Relaxed structures from a DFT study of interstitial Mg at the threading mixed (a+c) dislocation in GaN (P63mc)

They can include metastable forms and reference structures, such as a clean host or a free molecule. Learned potentials proposed many of the starting structures, and made any amorphous part.

The defect in the dipole's cell (Ga336MgN336, charge -2), relaxed in r2SCAN:
673
Lattice="19.2073 -19.3712 2.4399 18.9034 19.3712 -3.2153 0 0 10.3674" pbc="T T T"
N 21.724 9.215 -1.757
N 16.988 11.991 -1.821
N 23.355 11.992 -1.769
N 20.195 11.982 -1.721
Ga 13.694 10.147 -1.555
N 15.593 14.827 -1.635
N 18.79 14.768 -1.582
N 21.959 14.759 -1.597
Ga 28.047 7.449 -1.498
Ga 26.459 10.162 -1.358
N 20.661 17.537 -1.381
N 17.495 17.573 -1.354
Ga 24.92 7.423 -1.192
Ga 16.908 10.112 -1.25
Ga 23.31 10.156 -1.16
Ga 15.379 12.933 -1.241
Ga 24.953 12.913 -1.164
Ga 26.628 4.713 -1.126
Ga 18.553 7.347 -1.125
Ga 21.764 7.387 -1.072
Ga 20.126 10.129 -1.122
Ga 18.601 12.895 -1.075
Ga 21.795 12.904 -1.056
Ga 20.346 4.612 -0.904
Ga 23.517 4.648 -0.937
Ga 17.221 15.697 -0.883
Ga 20.404 15.672 -0.882
Ga 28.606 2.076 -0.803
Ga 25.459 1.914 -0.712
Ga 19.117 18.455 -0.652
Ga 35.388 1.017 -0.564
Ga 32.225 1.259 -0.577
Ga 19.141 1.822 -0.617
Ga 22.301 1.866 -0.642
Ga 30.352 -0.545 -0.517
Ga 24.209 -0.886 -0.362
Ga 27.365 -0.814 -0.403
N 32.571 4.786 -0.358
N 7.064 4.637 -0.292
Ga 12.857 0.554 -0.133
Ga 34.175 3.794 -0.089
N 10.322 4.579 -0.144
N 8.842 7.383 -0.092
Ga 9.888 0.844 0.021
Ga 6.745 0.913 0.045
Ga 3.589 0.922 0.076
N 10.5 10.173 0.056
Ga 29.558 -3.613 0.199
N 12.106 7.33 0.191
Ga 16.783 -3.796 0.314
Ga 5.443 3.694 0.265
Ga 8.646 3.666 0.316
N 13.656 4.437 0.341
N 29.56 4.798 0.276
N 31.453 -4.403 0.423
Ga 7.201 6.461 0.436
N 27.986 7.471 0.441
N 13.729 10.164 0.417
Ga 11.907 3.59 0.518
Ga 10.422 6.412 0.611
N 15.339 7.28 0.585
N 26.413 10.183 0.586
N 12.21 -4.769 0.736
Ga 31.193 4.07 0.727
N 16.928 10.128 0.716
N 15.381 12.969 0.727
Ga 15.393 -6.582 0.838
Ga 31.312 -6.361 0.759
N 26.603 4.69 0.816
N 18.575 7.334 0.838
N 24.9 7.419 0.754
Ga 12.075 9.198 0.842
N 20.126 10.138 0.835
N 23.288 10.168 0.79
N 24.905 12.945 0.784
N 10.65 -7.437 0.895
Ga 29.61 6.603 0.894
N 21.768 7.378 0.882
N 18.586 12.92 0.885
N 21.764 12.929 0.898
N 17.161 4.502 0.95
N 23.531 4.627 1.013
Ga 13.666 6.288 0.987
Ga 13.844 -9.268 1.082
N 33.535 -1.652 1.131
N 28.652 2.002 1.148
N 20.38 4.584 1.055
Ga 28.024 9.273 1.072
Ga 13.698 12.036 1.08
N 17.15 15.731 1.069
N 20.349 15.709 1.072
Ga 13.848 -4.026 1.188
N 25.488 1.881 1.244
Ga 15.283 9.164 1.191
N 7.562 -7.39 1.251
Ga 12.282 -6.576 1.345
N 9.236 -4.669 1.278
N 19.173 1.777 1.342
N 22.331 1.836 1.315
Ga 26.508 6.532 1.32
N 19.064 18.498 1.3
Ga 33.179 -3.556 1.355
N 30.316 -0.56 1.414
N 35.38 1.037 1.392
N 32.247 1.322 1.362
N 16.025 1.615 1.371
Ga 28.202 3.832 1.406
Ga 16.956 6.395 1.415
Ga 18.515 9.2 1.426
Ga 24.886 9.249 1.355
Ga 16.939 11.983 1.402
Ga 10.697 -9.238 1.511
N 6.18 -4.612 1.516
N 27.342 -0.843 1.542
Ga 23.375 6.481 1.526
Ga 21.723 9.225 1.474
Ga 20.169 11.976 1.505
Ga 23.351 11.991 1.465
Ga 15.43 14.814 1.511
N 11.2 -1.987 1.563
N 21.065 -0.964 1.645
N 24.218 -0.92 1.591
Ga 15.649 3.492 1.628
Ga 20.193 6.451 1.56
Ga 18.727 14.745 1.629
Ga 21.926 14.745 1.631
N 8.065 -1.854 1.691
N 14.752 -1.382 1.702
N 17.897 -1.067 1.721
Ga 25.139 3.738 1.674
Ga 9.174 -6.504 1.793
N 4.914 -1.834 1.784
Ga 35.182 -0.848 1.838
N 12.836 0.57 1.797
Ga 18.826 3.652 1.756
Ga 22.003 3.7 1.767
N 34.145 3.865 1.844
Ga 20.624 17.515 1.844
Ga 10.841 -3.822 1.857
N 22.989 -3.709 1.9
N 26.16 -3.671 1.875
Ga 32.127 -0.604 1.939
Ga 27.141 1.04 1.949
Ga 17.451 17.541 1.867
N 19.851 -3.753 2.003
N 3.604 0.942 2.03
N 6.76 0.936 1.998
N 9.895 0.877 1.972
Ga 23.958 0.954 2.02
Ga 30.358 1.444 2.018
N 23.068 -14.724 2.128
N 24.792 -6.466 2.122
Ga 7.783 -3.709 2.148
N 29.392 -3.573 2.136
Ga 17.673 0.821 2.116
Ga 20.8 0.912 2.07
N 19.911 -14.71 2.21
N 24.815 -11.975 2.236
N 23.255 -9.23 2.238
N 21.606 -6.49 2.165
N 28.027 -6.443 2.231
Ga 33.858 2.011 2.165
N 5.459 3.714 2.222
N 21.626 -11.979 2.269
N 26.465 -9.215 2.28
N 16.758 -3.885 2.251
Ga 4.658 -3.692 2.283
Ga 22.69 -1.838 2.348
Ga 25.845 -1.791 2.305
Ga 28.998 -1.657 2.253
Ga 14.658 0.577 2.258
N 8.668 3.695 2.277
N 16.791 -14.649 2.41
N 18.473 -11.966 2.442
N 20.084 -9.248 2.353
N 18.463 -6.54 2.366
Ga 19.54 -1.886 2.428
Ga 12.87 -1.383 2.401
Ga 9.71 -1.001 2.385
N 7.212 6.474 2.395
Ga 16.383 -2.037 2.533
Ga 3.371 -0.922 2.522
Ga 6.535 -0.93 2.464
N 11.931 3.593 2.472
N 31.072 3.763 2.544
Ga 19.64 -18.438 2.57
N 16.932 -9.257 2.624
Ga 24.606 -4.59 2.602
Ga 27.779 -4.551 2.63
N 10.453 6.429 2.577
Ga 21.483 -15.679 2.743
N 31.325 -6.397 2.697
Ga 21.46 -4.625 2.662
Ga 11.562 1.708 2.695
Ga 5.221 1.849 2.722
Ga 8.39 1.818 2.718
Ga 23.219 -12.909 2.85
N 15.334 -11.934 2.766
Ga 23.218 -7.377 2.813
Ga 26.414 -7.348 2.846
N 15.335 -6.564 2.776
Ga 2.059 1.849 2.763
N 29.549 6.54 2.831
N 12.106 9.199 2.816
Ga 18.353 -15.658 2.87
Ga 21.688 -10.153 2.929
Ga 24.86 -10.134 2.887
Ga 20.076 -7.411 2.94
Ga 18.371 -4.685 2.851
Ga 7.09 4.606 2.932
Ga 32.676 4.686 2.889
Ga 20.064 -12.913 2.952
Ga 28.066 -10.134 3.001
N 13.785 -9.24 3.021
N 13.724 -3.784 3.013
N 13.737 6.315 2.962
N 27.976 9.243 3.012
N 13.702 12.085 3.048
Ga 18.547 -10.161 3.122
Ga 29.646 -7.323 3.094
Ga 10.348 4.531 3.073
Ga 8.834 7.358 3.129
Ga 16.939 -12.88 3.195
N 12.205 -11.894 3.213
Ga 16.962 -7.44 3.237
Ga 31.208 -4.472 3.167
N 15.313 9.183 3.163
N 12.214 -6.527 3.284
Ga 15.31 -4.724 3.332
N 33.061 -3.568 3.338
N 28.104 3.744 3.344
N 26.454 6.489 3.263
N 24.86 9.232 3.301
Ga 10.446 10.138 3.283
N 16.987 6.381 3.381
Ga 12.079 7.296 3.403
N 18.53 9.205 3.387
N 21.72 9.218 3.427
N 16.956 12.018 3.37
N 23.352 11.993 3.414
Ga 15.411 -10.142 3.458
N 10.639 -9.206 3.452
Ga 29.704 4.745 3.518
N 20.186 6.432 3.517
N 23.344 6.453 3.477
N 20.185 11.987 3.463
N 15.539 14.904 3.505
Ga 13.831 -12.801 3.611
N 15.562 3.511 3.56
N 25.072 3.691 3.62
Ga 13.754 4.428 3.6
Ga 13.674 10.163 3.62
N 18.786 14.771 3.587
N 21.957 14.76 3.583
Ga 13.838 -7.444 3.68
N 9.11 -6.464 3.736
N 18.784 3.62 3.712
N 21.954 3.659 3.721
Ga 28.047 7.449 3.685
N 10.739 -3.74 3.791
N 35.12 -0.819 3.783
Ga 15.296 7.291 3.795
Ga 26.458 10.162 3.826
N 20.664 17.54 3.799
N 17.506 17.595 3.826
Ga 12.267 -10.106 3.881
N 32.087 -0.6 3.878
N 27.063 1.002 3.908
Ga 16.893 10.128 3.931
Ga 15.344 12.994 3.934
Ga 12.355 -4.725 3.983
N 20.745 0.862 4.023
N 23.892 0.906 3.975
N 30.284 1.33 3.955
Ga 24.918 7.424 3.992
Ga 23.308 10.157 4.023
Ga 24.951 12.913 4.019
Ga 10.714 -7.416 4.14
N 7.71 -3.661 4.093
N 17.62 0.784 4.064
N 33.844 2.084 4.112
Ga 26.625 4.717 4.057
Ga 18.547 7.353 4.058
Ga 21.76 7.389 4.111
Ga 20.121 10.133 4.06
Ga 18.592 12.902 4.108
Ga 21.791 12.905 4.127
N 4.597 -3.652 4.233
N 28.878 -1.679 4.194
N 14.622 0.551 4.19
Ga 17.095 4.554 4.163
Ga 23.512 4.653 4.246
N 22.623 -1.89 4.303
N 25.768 -1.838 4.263
Ga 33.47 -1.764 4.324
N 12.817 -1.316 4.336
N 9.646 -0.952 4.343
Ga 20.341 4.615 4.279
Ga 17.244 15.716 4.275
Ga 20.409 15.675 4.296
N 19.482 -1.942 4.382
N 6.472 -0.884 4.418
Ga 28.591 2.085 4.375
N 19.648 -18.417 4.525
Ga 7.585 -7.387 4.492
Ga 9.265 -4.69 4.522
N 16.377 -2.116 4.483
N 3.314 -0.88 4.475
Ga 22.288 1.871 4.542
Ga 25.439 1.929 4.467
Ga 19.132 18.465 4.532
N 21.381 -4.675 4.612
N 24.506 -4.638 4.558
N 27.579 -4.628 4.565
Ga 35.347 0.977 4.605
Ga 32.203 1.244 4.596
Ga 15.986 1.729 4.591
Ga 19.134 1.826 4.566
N 21.492 -15.661 4.695
Ga 30.298 -0.533 4.679
N 11.493 1.783 4.652
N 2.008 1.89 4.715
N 5.172 1.89 4.676
N 8.342 1.865 4.674
N 18.348 -15.637 4.817
N 23.219 -12.898 4.803
N 24.852 -10.138 4.844
N 23.179 -7.403 4.766
N 26.387 -7.377 4.808
N 18.283 -4.748 4.794
Ga 6.169 -4.624 4.752
Ga 11.151 -2.066 4.797
Ga 24.169 -0.878 4.82
Ga 27.271 -0.761 4.779
N 32.576 4.786 4.824
N 20.049 -12.903 4.9
N 21.664 -10.158 4.879
N 20.021 -7.438 4.887
Ga 8.036 -1.883 4.919
Ga 14.724 -1.282 4.941
Ga 17.867 -0.992 4.944
Ga 21.028 -0.921 4.873
N 7.062 4.64 4.893
N 28.07 -10.149 4.966
N 30.627 -4.614 4.959
Ga 28.998 -3.479 4.994
Ga 4.884 -1.854 5.012
N 10.317 4.582 5.04
N 16.907 -12.863 5.136
N 18.506 -10.166 5.066
N 29.613 -7.387 5.058
Ga 22.927 -3.675 5.136
Ga 26.03 -3.632 5.133
Ga 12.853 0.556 5.051
Ga 34.171 3.78 5.093
N 8.844 7.394 5.096
N 16.887 -7.476 5.179
Ga 19.822 -3.708 5.24
Ga 9.884 0.845 5.205
Ga 6.74 0.913 5.228
Ga 18.113 -17.499 5.289
Ga 24.758 -6.442 5.345
N 15.187 -4.816 5.27
Ga 3.58 0.92 5.259
N 10.505 10.202 5.254
Ga 19.957 -14.753 5.447
Ga 23.104 -14.754 5.359
N 15.353 -10.162 5.398
Ga 21.597 -6.465 5.398
Ga 5.441 3.695 5.449
N 12.105 7.336 5.375
N 13.764 -12.842 5.549
Ga 21.655 -11.993 5.503
Ga 24.828 -11.987 5.464
Ga 23.258 -9.223 5.469
Ga 26.449 -9.212 5.505
Ga 27.957 -6.398 5.455
Ga 16.773 -3.796 5.499
Ga 8.643 3.668 5.5
N 13.644 4.443 5.519
N 29.562 4.801 5.456
Ga 20.108 -9.241 5.591
N 13.761 -7.483 5.619
Ga 18.479 -6.51 5.608
Ga 7.203 6.467 5.621
N 27.987 7.471 5.625
N 13.738 10.162 5.592
Ga 16.86 -14.707 5.651
Ga 18.523 -11.987 5.682
Ga 11.902 3.593 5.702
N 12.204 -10.138 5.82
Ga 31.163 -6.426 5.825
Ga 10.422 6.416 5.795
N 15.338 7.279 5.767
N 26.414 10.182 5.77
Ga 16.978 -9.266 5.866
N 12.207 -4.769 5.92
Ga 31.197 4.076 5.904
N 24.9 7.419 5.937
N 16.93 10.128 5.897
N 15.405 13.005 5.908
Ga 15.4 -11.972 6.008
Ga 15.39 -6.582 6.022
N 26.602 4.693 5.998
N 18.574 7.333 6.021
Ga 12.076 9.205 6.025
N 20.13 10.134 6.017
N 23.29 10.165 5.973
N 24.909 12.944 5.967
N 10.649 -7.437 6.079
N 17.161 4.5 6.132
Ga 29.612 6.605 6.077
N 21.768 7.377 6.065
N 18.605 12.92 6.069
N 21.773 12.927 6.081
N 20.379 4.584 6.238
N 23.529 4.629 6.196
Ga 13.664 6.288 6.171
Ga 13.722 12.013 6.244
N 17.316 15.754 6.233
Ga 13.843 -9.268 6.266
N 33.592 -1.541 6.29
N 28.654 2.012 6.327
Ga 28.025 9.273 6.256
N 20.407 15.714 6.25
N 7.56 -7.39 6.434
Ga 13.844 -4.026 6.373
N 25.479 1.893 6.425
Ga 15.29 9.158 6.377
Ga 12.275 -11.933 6.456
Ga 12.281 -6.577 6.528
N 9.234 -4.669 6.461
N 32.249 1.363 6.534
N 19.172 1.776 6.525
N 22.328 1.837 6.498
Ga 26.508 6.534 6.504
Ga 24.888 9.248 6.539
N 19.107 18.513 6.484
Ga 31.033 -3.733 6.569
N 30.329 -0.54 6.6
N 35.395 1.084 6.561
N 16.026 1.613 6.555
Ga 28.204 3.842 6.587
Ga 16.956 6.392 6.599
Ga 18.518 9.197 6.609
Ga 16.955 11.977 6.578
Ga 23.358 11.987 6.648
Ga 10.697 -9.238 6.694
N 6.178 -4.612 6.698
N 11.199 -1.986 6.746
N 27.308 -0.793 6.723
Ga 20.193 6.45 6.744
Ga 23.375 6.482 6.711
Ga 21.726 9.223 6.658
Ga 20.18 11.968 6.689
N 21.062 -0.965 6.829
N 24.208 -0.915 6.774
Ga 15.656 3.488 6.819
Ga 18.821 14.74 6.824
Ga 21.96 14.742 6.817
Ga 15.713 14.819 6.787
N 29.175 -3.393 6.944
Ga 33.423 -3.352 6.867
N 8.064 -1.854 6.874
N 14.75 -1.383 6.885
N 17.895 -1.069 6.905
Ga 18.827 3.651 6.94
Ga 25.136 3.745 6.86
Ga 9.172 -6.504 6.976
Ga 10.84 -3.822 7.04
N 4.915 -1.834 6.966
Ga 35.229 -0.781 7.023
N 12.836 0.57 6.982
Ga 22.002 3.701 6.952
N 34.146 3.88 7.027
Ga 20.653 17.518 7.031
N 22.985 -3.708 7.09
N 26.156 -3.657 7.093
Ga 32.148 -0.551 7.123
Ga 27.133 1.073 7.145
Ga 17.507 17.557 7.054
N 18.059 -17.453 7.239
N 19.849 -3.754 7.189
N 3.606 0.944 7.213
N 6.76 0.937 7.182
N 9.894 0.877 7.155
Ga 23.957 0.958 7.205
Ga 30.376 1.503 7.213
N 23.064 -14.725 7.312
N 21.605 -6.491 7.35
N 24.792 -6.459 7.303
Ga 7.782 -3.709 7.331
Ga 17.674 0.819 7.3
Ga 20.8 0.911 7.255
N 19.902 -14.719 7.394
N 24.817 -11.97 7.421
N 23.256 -9.228 7.423
N 28.04 -6.378 7.424
N 16.757 -3.887 7.436
Ga 28.962 -1.568 7.446
Ga 14.658 0.576 7.441
Ga 33.867 2.029 7.353
N 5.462 3.718 7.406
N 21.624 -11.981 7.453
N 20.084 -9.25 7.538
N 26.473 -9.197 7.466
Ga 4.658 -3.692 7.464
Ga 22.689 -1.836 7.537
Ga 25.841 -1.775 7.498
N 8.668 3.697 7.461
N 16.784 -14.658 7.593
N 18.471 -11.97 7.626
N 18.462 -6.542 7.55
Ga 19.539 -1.887 7.614
Ga 12.869 -1.382 7.585
Ga 9.709 -1 7.569
Ga 6.536 -0.929 7.647
N 7.221 6.486 7.58
Ga 16.382 -2.038 7.718
Ga 3.376 -0.92 7.704
N 11.929 3.592 7.655
N 31.066 3.761 7.722
Ga 19.622 -18.447 7.753
N 16.933 -9.259 7.808
N 31.346 -6.315 7.822
Ga 21.46 -4.626 7.849
Ga 24.615 -4.585 7.797
N 10.456 6.434 7.761
Ga 21.479 -15.682 7.926
N 15.336 -11.936 7.95
Ga 27.864 -4.481 7.857
Ga 11.561 1.709 7.878
Ga 8.39 1.82 7.902
Ga 2.065 1.854 7.946
Ga 5.223 1.852 7.905
Ga 18.342 -15.672 8.05
Ga 23.219 -12.907 8.034
Ga 23.222 -7.373 7.996
Ga 26.431 -7.321 8.022
N 15.335 -6.566 7.96
Ga 18.371 -4.686 8.035
N 29.549 6.54 8.015
N 12.123 9.2 7.997
Ga 20.061 -12.917 8.135
Ga 21.689 -10.154 8.113
Ga 24.866 -10.125 8.07
Ga 20.077 -7.412 8.123
Ga 7.093 4.613 8.116
Ga 32.672 4.686 8.074
N 13.74 6.311 8.148
Ga 28.074 -10.115 8.191
N 13.786 -9.241 8.205
N 13.725 -3.786 8.199
N 27.977 9.243 8.196
N 13.763 12.047 8.23
Ga 18.547 -10.164 8.306
Ga 29.701 -7.261 8.275
Ga 10.349 4.534 8.257
Ga 8.845 7.375 8.312
N 15.329 9.167 8.348
Ga 16.938 -12.886 8.378
N 12.207 -11.894 8.396
Ga 16.962 -7.442 8.421
N 26.456 6.487 8.448
N 12.215 -6.529 8.467
Ga 15.311 -4.726 8.516
N 28.106 3.739 8.527
N 24.862 9.231 8.485
Ga 10.488 10.181 8.456
Ga 15.412 -10.143 8.642
N 10.64 -9.207 8.635
N 16.993 6.374 8.566
Ga 12.083 7.297 8.587
N 18.541 9.194 8.57
Ga 29.702 4.746 8.705
N 20.191 6.427 8.701
N 23.347 6.449 8.661
Ga 13.834 -12.802 8.795
N 33.545 -3.384 8.754
N 15.57 3.506 8.75
N 25.079 3.684 8.806
Ga 13.761 4.425 8.786
Ga 13.839 -7.445 8.863
N 9.112 -6.465 8.919
Mg 31.954 -4.601 8.884
N 18.789 3.616 8.897
N 21.96 3.655 8.905
N 10.743 -3.74 8.975
N 35.219 -0.737 8.972
Ga 15.302 7.283 8.981
Ga 12.268 -10.107 9.065
N 32.153 -0.572 9.054
N 27.091 0.983 9.103
N 30.31 1.34 9.147
Ga 12.357 -4.727 9.167
N 17.627 0.781 9.248
N 20.756 0.859 9.208
N 23.908 0.899 9.161
Ga 10.715 -7.417 9.324
N 7.719 -3.661 9.276
N 33.864 2.101 9.303
Ga 17.102 4.55 9.349
N 4.619 -3.651 9.414
N 28.995 -1.754 9.399
N 14.626 0.548 9.373
N 22.655 -1.89 9.49
N 25.826 -1.838 9.452
N 12.821 -1.317 9.52
N 9.65 -0.952 9.527
N 19.497 -1.943 9.567
Ga 33.603 -1.65 9.557
N 6.48 -0.883 9.602
N 19.652 -18.409 9.708
Ga 7.588 -7.389 9.675
Ga 9.27 -4.692 9.706
N 16.384 -2.117 9.667
N 3.333 -0.876 9.657
N 21.423 -4.667 9.799
N 24.618 -4.622 9.751
N 27.946 -4.54 9.843
Ga 15.992 1.724 9.776
N 11.497 1.782 9.836
N 21.496 -15.656 9.878
Ga 6.181 -4.626 9.936
N 2.021 1.896 9.899
N 5.179 1.891 9.859
N 8.346 1.864 9.857
N 18.353 -15.622 9.997
N 23.225 -12.891 9.987
N 24.868 -10.124 10.027
N 23.204 -7.389 9.951
N 26.435 -7.345 9.986
N 18.3 -4.745 9.979
Ga 11.155 -2.067 9.981
N 20.054 -12.895 10.083
N 21.673 -10.151 10.063
N 20.032 -7.432 10.07
Ga 8.042 -1.883 10.102
Ga 14.729 -1.283 10.125
Ga 17.877 -0.994 10.128
Ga 21.047 -0.925 10.056
N 18.511 -10.162 10.25
N 28.097 -10.117 10.154
Ga 4.897 -1.854 10.196
N 16.909 -12.857 10.319
N 29.734 -7.294 10.251
Ga 22.989 -3.676 10.314
Ga 26.201 -3.629 10.292
N 16.892 -7.473 10.363
Ga 19.846 -3.709 10.421
Ga 18.126 -17.478 10.472
Ga 23.107 -14.749 10.542
Ga 24.791 -6.433 10.531
N 15.195 -4.815 10.454
Ga 19.962 -14.745 10.629
Ga 24.834 -11.978 10.647
N 15.354 -10.161 10.582
Ga 21.612 -6.462 10.581
Ga 28.03 -6.4 10.636
N 13.763 -12.842 10.734
Ga 21.66 -11.987 10.686
Ga 23.268 -9.215 10.652
Ga 26.466 -9.195 10.687
Ga 16.863 -14.699 10.835
Ga 20.114 -9.237 10.774
N 13.764 -7.482 10.802
Ga 18.486 -6.509 10.791
Ga 18.526 -11.983 10.865
N 12.205 -10.137 11.004
Ga 16.981 -9.265 11.05
Ga 15.4 -11.971 11.192
Ga 12.274 -11.931 11.64
N 18.088 -17.426 12.425
